Relaxed point defects in Ti3Sn7O20 (Cmmm)

Each is one defect in a periodic cell, named by the atoms that it adds and removes. Nearby atoms may have rearranged, and its site needn't be the most stable one. Unless it was free, the lattice is the bulk crystal's, which may come from another functional.

Sn in place of one O atom (O79Sn29Ti12, charge +3, atomic moments summing to 0.8 μB), loosely relaxed in r2SCAN:
120
Lattice="6.6573 -6.6625 0 -6.6573 -6.6625 0 0 0 -15.678" pbc="T T T"
O 0.014 -8.702 -15.676
O 3.387 -7.962 -15.656
O 0.036 -1.982 -15.57
O -2.062 -10.051 -14.182
O 2.087 -10.024 -14.178
Sn -4.689 -7.72 -14.166
O -1.151 -6.703 -14.163
O 1.306 -6.684 -14.184
O 5.405 -6.619 -14.194
Sn 0.009 -10.034 -14.099
Sn 3.321 -6.603 -14.098
Sn -2.825 -5.688 -14.125
O -2.121 -3.655 -14.124
Sn -0.063 -3.476 -14.082
O 2.029 -3.168 -14.127
O 0.021 -11.302 -12.497
Sn -3.258 -10.037 -12.493
Sn 3.258 -9.854 -12.461
O 0.036 -8.767 -12.501
O -3.403 -7.972 -12.507
O 3.384 -7.876 -12.514
Sn 0.091 -6.733 -12.514
Sn 6.517 -6.663 -12.479
O 3.333 -5.383 -12.477
O 0.001 -4.676 -12.459
O -0.037 -2.093 -12.545
O -3.373 -5.253 -12.253
O -5.343 -6.72 -11.003
Ti -3.346 -6.71 -10.965
O -1.358 -6.737 -11.029
O -1.976 -3.262 -10.974
O 1.97 -3.346 -10.994
O -1.961 -9.997 -10.949
Ti 0.003 -9.996 -10.91
O 1.954 -9.916 -10.922
O 1.365 -6.703 -10.942
Ti 3.306 -6.657 -10.874
O 5.275 -6.674 -10.918
Ti -0.002 -3.341 -10.92
O 0.02 -11.289 -9.476
O -0.032 -8.737 -9.453
O -3.348 -7.943 -9.45
O 3.327 -7.946 -9.455
O -3.335 -5.413 -9.462
O 3.31 -5.383 -9.462
O -0.035 -4.624 -9.479
O 0.019 -2.083 -9.453
Sn -0.049 -6.679 -9.426
Sn -3.313 -3.367 -9.404
Sn 3.304 -3.322 -9.417
Sn 0.018 -0.024 -9.403
O -2.037 -10.017 -7.84
Sn -0.006 -10.022 -7.82
O 2.024 -10.006 -7.831
O -5.37 -6.673 -7.815
Sn -3.339 -6.669 -7.826
O -1.307 -6.675 -7.82
O 1.281 -6.67 -7.847
Sn 3.31 -6.673 -7.816
O 5.344 -6.674 -7.84
Sn -0.005 -3.36 -7.812
O 2.022 -3.358 -7.825
O -2.033 -3.341 -7.817
O -0.014 -11.283 -6.189
Sn 3.307 -9.999 -6.233
O -0.001 -8.737 -6.193
O -3.328 -7.953 -6.202
O 3.31 -7.946 -6.191
Sn 0.008 -6.681 -6.234
Sn 6.627 -6.678 -6.24
O -3.333 -5.393 -6.199
O 3.323 -5.402 -6.195
O -0.005 -4.627 -6.187
Sn 3.338 -3.347 -6.237
O -0.011 -2.072 -6.191
O -1.981 -10.011 -4.675
Ti -0.002 -9.997 -4.714
O 1.972 -10.004 -4.673
O -5.298 -6.673 -4.72
Ti -3.329 -6.666 -4.743
O -1.371 -6.675 -4.698
O 1.339 -6.67 -4.667
Ti 3.317 -6.677 -4.714
O 5.297 -6.678 -4.678
O 1.959 -3.353 -4.707
O -1.968 -3.337 -4.706
Ti 0.001 -3.348 -4.713
O 0.021 -11.301 -3.167
O -0.028 -8.725 -3.187
O -3.36 -7.963 -3.197
O 3.319 -7.949 -3.195
Sn -6.616 -6.685 -3.183
O -3.341 -5.397 -3.186
O 3.312 -5.382 -3.189
O -0.035 -4.619 -3.159
Sn -3.283 -3.347 -3.165
Sn 3.286 -3.34 -3.165
O 0.025 -2.066 -3.169
Sn -0.052 -6.668 -3.145
Sn 0.01 -10.01 -1.602
O 2.044 -9.872 -1.554
Sn -3.363 -6.711 -1.604
Sn 3.258 -6.662 -1.617
O 5.315 -6.667 -1.584
Sn 0.022 -3.335 -1.557
O -2.036 -10.016 -1.527
O -5.444 -6.718 -1.46
O -1.293 -6.729 -1.467
O 1.251 -6.697 -1.517
O 2.067 -3.381 -1.489
O -2.037 -3.202 -1.496
O -3.362 -5.164 -0.286
Ti 6.414 -6.627 -0.153
Ti -3.203 -10.062 -0.088
Ti 3.233 -9.842 -0.135
O 0.036 -11.391 -0.002
O -3.387 -8.076 -0.047
Ti 0.034 -6.75 -0.048
O 3.327 -5.319 -0.02
O -0.026 -4.713 -0.009

Sn in place of one O atom (O79Sn29Ti12, charge +5, atomic moments summing to 0.7 μB), loosely relaxed in r2SCAN:
120
Lattice="6.6573 -6.6625 0 -6.6573 -6.6625 0 0 0 -15.678" pbc="T T T"
O 3.414 -7.97 -15.67
O -3.418 -7.888 -15.506
O 0.068 -1.974 -15.526
O -2.055 -10.006 -14.195
O 2.058 -9.923 -14.188
Sn -5.022 -8.071 -14.205
O 1.323 -6.651 -14.184
O -1.078 -6.595 -14.151
O 5.459 -6.59 -14.195
O 2.02 -3.382 -14.155
Sn 0.017 -9.968 -14.107
Sn 3.336 -6.646 -14.098
Sn -2.94 -6.152 -14.102
Sn -0.159 -3.65 -14.102
O -2.148 -3.642 -14.149
O -3.48 -7.864 -12.751
O 0.126 -1.983 -12.749
O 0.016 -11.259 -12.516
Sn -3.234 -10.043 -12.518
Sn 3.273 -9.898 -12.515
O 0.019 -8.737 -12.492
O 3.403 -7.893 -12.502
Sn 0.113 -6.722 -12.505
O 3.4 -5.397 -12.484
Sn 6.422 -6.572 -12.416
O -3.468 -5.298 -12.416
O 0.032 -4.655 -12.405
O -1.399 -6.704 -11.056
O -1.964 -9.918 -10.975
O 1.979 -9.926 -10.954
O -5.366 -6.704 -11.034
O -1.937 -3.264 -11.028
O 2 -3.271 -11.037
Ti 0.029 -9.964 -10.904
O 1.351 -6.682 -10.933
O 5.25 -6.702 -10.86
Ti -3.379 -6.639 -10.908
Ti 3.278 -6.649 -10.873
Ti 0.028 -3.362 -10.884
O 0.007 -11.272 -9.499
O -0.017 -8.717 -9.464
O -3.372 -7.9 -9.474
O 3.313 -7.919 -9.451
O -3.345 -5.379 -9.513
O 3.303 -5.355 -9.484
O -0.002 -4.6 -9.497
O 0.033 -2.067 -9.462
Sn -3.335 -9.957 -9.424
Sn -6.634 -6.672 -9.383
Sn -0.066 -6.671 -9.427
Sn -3.293 -3.308 -9.428
O -2.026 -9.976 -7.851
O 2.041 -10.005 -7.855
O 1.271 -6.638 -7.862
Sn 0.009 -10.006 -7.823
O 5.342 -6.653 -7.84
O -5.362 -6.639 -7.816
Sn -3.343 -6.64 -7.805
O -1.323 -6.633 -7.838
Sn 3.304 -6.635 -7.816
O -2.019 -3.342 -7.841
Sn 0.01 -3.317 -7.799
O 2.035 -3.325 -7.838
O -0.012 -11.262 -6.198
Sn -3.311 -9.981 -6.237
Sn 3.316 -9.974 -6.238
O 0.006 -8.713 -6.208
O -3.326 -7.928 -6.197
O 3.308 -7.921 -6.203
Sn 0.009 -6.658 -6.24
Sn 6.619 -6.653 -6.237
O -3.333 -5.368 -6.192
O 3.318 -5.372 -6.198
O 0.005 -4.603 -6.195
O -0.009 -2.043 -6.187
O -1.974 -9.983 -4.675
Ti 0.01 -9.98 -4.729
O 1.975 -9.993 -4.674
O -5.293 -6.652 -4.726
Ti -3.331 -6.648 -4.733
O -1.376 -6.648 -4.707
O 1.338 -6.649 -4.671
Ti 3.304 -6.647 -4.725
O 5.289 -6.649 -4.682
O -1.963 -3.333 -4.702
Ti 0.005 -3.333 -4.722
O 1.964 -3.318 -4.701
O 0.02 -11.274 -3.168
O -0.018 -8.691 -3.197
O 3.326 -7.953 -3.207
O -3.363 -7.932 -3.16
Sn -6.617 -6.66 -3.206
Sn -0.068 -6.645 -3.157
O -3.347 -5.382 -3.157
O 3.293 -5.36 -3.174
O -0.004 -4.602 -3.164
Sn -3.28 -3.338 -3.156
Sn 3.302 -3.312 -3.164
O 0.015 -2.04 -3.164
Sn 0.032 -9.959 -1.622
Sn -3.386 -6.669 -1.575
Sn 3.256 -6.688 -1.64
O 5.302 -6.645 -1.618
Sn 0.036 -3.315 -1.581
O -2.029 -9.959 -1.507
O 2.07 -9.923 -1.517
O 1.254 -6.696 -1.535
O -2.027 -3.28 -1.456
O -5.468 -6.708 -1.446
O -1.313 -6.702 -1.443
O 2.095 -3.272 -1.438
Ti 6.388 -6.512 -0.211
Ti 3.264 -9.885 -0.075
Ti 0.074 -6.74 -0.083
O -3.492 -5.256 -0.08
O 0.029 -4.721 -0.083
Ti 3.472 -3.483 -0.089
O 0.01 -11.337 -0.014
O 0.006 -8.663 -0.01
O 3.389 -5.34 -0.033
